Relaxed surfaces of ZnAgGaS3 (I-42d)

Miller indices refer to the conventional cell with roughly a = 5.6 Å, c = 32.1 Å. A slab's termination, or an adsorbate's site, needn't be the most stable one. Unless it was free, the lattice is the bulk crystal's, which may come from another functional.

A (110) slab (12 Ag, 12 Ga, 36 S and 12 Zn atoms), relaxed in r2SCAN:
72
Lattice="7.9309 0 0 -3.9655 15.8898 0 0 0 24.6521" pbc="T T F"
S -2.228 11.856 6.745
S 5.999 0.983 6.872
S 6.197 6.63 7.338
S 1.885 6.755 7.314
S 2.017 1.215 7.506
S 2.03 12.099 7.466
Ag 4.013 5.639 7.813
Ag -0.224 10.94 7.776
Ga 3.985 11.047 7.778
Zn 7.836 0.22 7.902
Zn 4.13 0.269 7.855
Ga 0.123 5.626 7.942
Ag 5.906 2.25 9.023
Ag -2.029 13.006 8.973
S 4.002 9.23 9.102
S 0.075 3.779 9.206
Zn -1.953 7.932 9.233
Zn 2.012 7.965 9.287
Ga 2.021 2.543 9.353
Ga 1.908 13.245 9.424
S 3.916 3.81 9.512
S 0.031 14.535 9.467
S 3.844 14.487 9.547
S 0.004 9.202 9.551
S 1.946 1.219 11.233
Ag -0.023 5.314 11.242
S 5.775 6.661 11.228
Ga 3.983 5.231 11.334
S 2.151 6.617 11.254
Ag 4.006 10.522 11.297
S 1.869 11.883 11.28
S 5.956 1.22 11.441
Ga -0.002 10.563 11.398
S -1.835 11.94 11.392
Zn -0.028 15.841 11.439
Zn 3.96 15.823 11.458
Zn 1.977 7.878 13.194
Zn 5.92 7.897 13.214
S 0.008 9.165 13.211
Ga 5.946 2.618 13.254
S 4.114 3.995 13.26
Ga -1.965 13.176 13.318
Ag 2.024 2.578 13.355
S -0.113 3.938 13.372
S 3.929 9.163 13.419
Ag 1.96 13.259 13.41
S -0.173 14.606 13.424
S 4.133 14.562 13.398
S 5.952 1.257 15.101
S 1.861 6.542 15.105
S -2.032 11.755 15.14
Ga -0.075 5.3 15.228
S 5.979 6.59 15.185
Ga 4.004 10.488 15.299
Zn 0.029 0.02 15.365
S 2.058 11.724 15.446
Zn 0.029 15.877 15.42
S 2.02 1.285 15.551
Ag -0.042 10.195 15.629
Ag 3.919 5.061 15.679
Zn 1.887 8.164 16.75
Ga 2.106 13.571 16.71
Zn -1.819 8.213 16.797
Ag -1.935 13.584 16.84
Ag 5.724 2.995 16.876
Ga 2.003 3.102 16.874
S 4 9.16 17.146
S 0.047 4.154 17.186
S 0.249 14.575 17.314
S 3.867 14.7 17.338
S 0.051 8.928 17.78
S 3.721 3.911 17.907

A (105) slab (12 Ag, 12 Ga, 36 S and 12 Zn atoms), relaxed in r2SCAN with the first 26 atoms held:
72
Lattice="5.608 0 0 -2.804 21.1908 0 0 0 26.7264" pbc="T T F"
S 4.313 8.275 11.116
Ag 2.804 6.284 11.405
S 4.366 4.298 11.523
Ag 2.804 2.313 11.64
S 4.313 0.321 11.929
Zn 0 19.728 12.048
S 1.27 17.785 12.347
Ga 0 15.882 12.394
S 1.402 14.072 12.454
Ag 0 11.98 12.692
S 1.534 10.006 12.962
Zn 0 8.205 13.1
Ga 0 4.359 13.446
S 1.295 6.245 13.417
S 1.242 2.443 13.625
Ga 0 0.528 13.805
S -1.509 19.832 13.834
Zn 2.804 17.872 14.151
S -1.27 16.071 14.289
Ag 2.804 14.097 14.559
S -1.402 12.005 14.796
S 4.074 8.292 14.904
Ga 2.804 10.195 14.856
Zn 2.804 6.349 15.202
S 4.313 4.565 15.321
Ag 2.804 2.574 15.61
S -0.86 8.036 7.071
S 4.273 4.003 7.736
Ag 2.895 9.271 7.766
S 1.303 17.847 7.781
Ag 3.174 6.276 7.856
S 4.25 0.284 8.098
Zn 3.152 2.239 8.495
Ga 0.38 19.594 8.627
S 1.566 13.701 8.696
Ag 0.379 15.892 8.88
Ga -0.078 8.048 9.161
S 1.243 9.983 9.283
S 1.239 6.166 9.406
Ga -0.047 4.279 9.538
Zn 0.284 12.076 9.528
S 1.243 2.344 9.673
Zn 0.052 0.371 9.973
Ag 2.452 17.754 10.036
S -1.312 19.688 10.097
Ga 2.764 13.982 10.58
S -1.457 15.806 10.594
S 3.993 12.029 10.754
Zn 2.81 10.009 11.019
S 4.378 0.552 15.712
Ag -0.214 19.956 16.013
S 1.462 17.923 16.068
Zn 0.027 16.067 16.254
S 1.22 14.104 16.502
S 1.363 10.32 16.676
Ga -0.033 12.133 16.669
S 1.48 6.392 17.15
Ag -0.321 8.36 17.208
Zn 0.047 4.505 17.296
Ga 3.149 18.11 17.502
S 1.216 2.533 17.572
Zn 3.157 14.197 17.686
Ga 5.493 0.617 17.764
S -1.412 16.239 18.107
S -1.523 19.973 18.155
Ag 3.237 10.263 18.382
S -1.247 12.494 18.524
Ga 3.174 6.49 18.618
Zn 3.141 2.618 18.775
S 4.22 4.6 19.149
S 4.062 0.723 19.414
S 4.099 8.254 19.439

A (106) slab (24 Ag, 24 Ga, 72 S and 24 Zn atoms), relaxed in r2SCAN with the first 48 atoms held:
144
Lattice="5.608 0 0 0 46.2833 0 0 0 24.3022" pbc="T T F"
S 1.295 5.397 11.051
Ag 0 18.785 11.125
S 1.402 20.889 11.079
Ag 0 30.356 11.125
S 1.509 36.341 11.145
S 1.27 40.091 11.068
S 1.534 1.611 11.162
Zn 0 3.417 11.188
Ga 0 7.278 11.193
S 1.242 9.202 11.188
Ga 0 11.126 11.184
Zn 0 14.988 11.188
S 1.534 16.794 11.215
Ga 0 22.697 11.184
Zn 0 26.558 11.188
S 1.509 28.346 11.232
S 1.562 32.344 11.188
Zn 0 38.129 11.188
Ga 0 41.991 11.193
S 1.295 13.007 11.326
S 1.27 24.596 11.309
Ag 0 34.332 11.252
S 1.402 43.798 11.298
Ag 0 45.903 11.252
S 4.074 14.911 12.993
S 4.099 26.5 12.976
S 4.206 41.992 13.004
Zn 2.804 1.378 13.114
Ag 2.804 5.175 13.05
S 4.366 7.164 13.114
S 4.313 11.161 13.07
Zn 2.804 12.949 13.114
Ga 2.804 16.811 13.119
S 4.338 22.714 13.087
Zn 2.804 24.52 13.114
Ga 2.804 28.381 13.119
S 4.046 30.305 13.114
Ga 2.804 32.229 13.109
Zn 2.804 36.091 13.114
S 4.338 37.897 13.14
Ag 2.804 39.888 13.05
Ga 2.804 43.8 13.109
S 4.313 3.166 13.157
Ag 2.804 9.152 13.177
S 4.206 18.618 13.224
Ag 2.804 20.723 13.177
S 4.074 45.7 13.234
S 4.099 34.111 13.252
S 1.275 24.983 6.793
S 1.157 9.423 6.909
S 1.144 13.128 6.892
S 1.066 44.158 6.976
S 1.69 5.765 7.137
S 1.724 36.451 7.204
S 1.733 40.455 7.173
S 1.563 20.693 7.32
S 1.51 1.52 7.398
S 1.417 16.925 7.372
S 1.421 28.594 7.424
S 1.458 32.339 7.376
Ag 0.417 3.764 7.736
Ag 0.421 22.89 7.671
Zn 0.373 7.395 7.829
Ga 0.285 11.206 7.751
Ga 0.376 26.675 7.787
Ag 0.327 34.581 7.775
Ag 0.391 38.485 7.772
Zn 0.418 42.117 7.814
Ga 0.31 45.982 7.899
Ga 0.492 14.985 7.98
Zn 0.361 18.916 7.989
Zn 0.332 30.542 7.995
Ag 2.609 9.254 8.995
Ag 2.481 24.716 8.991
Ag 2.591 43.927 8.982
Zn 2.726 5.422 9.144
Ag 2.48 13.221 9.091
S 4.036 18.928 9.185
Ga 2.774 20.905 9.201
S 4.035 30.542 9.181
Ga 2.735 32.528 9.198
Ga 2.733 36.358 9.158
Zn 2.791 40.131 9.162
S 4.103 46.023 9.193
Ga 2.823 1.659 9.264
S 4.112 3.535 9.333
S 4.253 7.328 9.334
S 4.292 11.3 9.294
S 4.27 15.077 9.262
Zn 2.834 16.96 9.25
S 4.282 26.648 9.261
Zn 2.864 28.568 9.267
S 4.006 34.381 9.272
S 4.302 42.033 9.318
S 4.161 22.718 9.367
S 4.125 38.184 9.388
S 1.321 1.323 14.914
S 1.357 16.79 14.935
S 1.202 5.126 15.031
Zn 0.06 10.94 15.035
S 1.478 12.859 15.041
S 1.466 24.43 15.04
S 1.488 28.207 15.008
S 1.449 32.179 14.968
S 1.308 35.972 14.969
Ga 0.019 37.849 15.038
S 1.498 43.758 14.984
Ga 5.537 3.149 15.144
Ga 5.539 6.979 15.104
S 1.231 8.966 15.122
Ga 5.578 18.603 15.101
S 1.232 20.58 15.117
Zn 0.03 22.547 15.052
S 1.299 39.768 15.11
Zn 5.595 45.66 15.14
Ag 5.284 26.286 15.211
Zn 5.531 34.085 15.159
Ag 5.285 14.791 15.311
Ag 5.413 30.253 15.308
Ag 5.395 41.864 15.32
Zn 3.136 8.966 16.308
Zn 3.165 20.591 16.313
Ga 3.296 24.523 16.322
Ga 3.114 39.809 16.403
Ag 3.195 1.022 16.53
Ag 3.131 4.927 16.528
Ga 3.18 12.832 16.515
Zn 3.177 32.113 16.473
Zn 3.222 43.674 16.488
Ag 3.225 16.617 16.631
Ga 3.089 28.301 16.551
Ag 3.221 35.743 16.567
S 4.262 7.168 16.926
S 4.225 10.914 16.878
S 4.221 22.582 16.931
S 4.314 37.988 16.904
S 4.367 18.814 16.982
S 4.528 3.056 17.098
S 4.537 45.335 17.129
S 4.494 33.742 17.165
S 3.87 41.632 17.326
S 3.948 26.379 17.41
S 3.961 30.085 17.393
S 4.079 14.524 17.509

A (001) slab (4 Ag, 4 Ga, 12 S and 4 Zn atoms), relaxed in r2SCAN with the first 10 atoms held:
24
Lattice="5.608 0 0 0 5.608 0 0 0 30.2898" pbc="T T F"
Ga 0 2.804 12.49
Ag 2.804 0 12.584
S 1.27 1.509 13.885
S 4.338 4.099 13.885
Zn 0 0 15.145
Zn 2.804 2.804 15.145
S 4.099 1.27 16.404
S 1.509 4.338 16.404
Ag 0 2.804 17.706
Ga 2.804 0 17.8
S 1.686 1.459 8.391
Zn 0 2.804 8.423
S 3.922 4.149 8.391
Ag 0 0 9.601
Ga 2.804 2.804 9.866
S 4.235 1.547 11.163
S 1.373 4.061 11.163
S 1.539 1.385 19.121
S 4.069 4.223 19.121
Ga 2.804 2.804 20.415
Ag 0 0 20.662
S 3.949 1.482 21.903
S 1.659 4.126 21.903
Zn 0 2.804 22.004
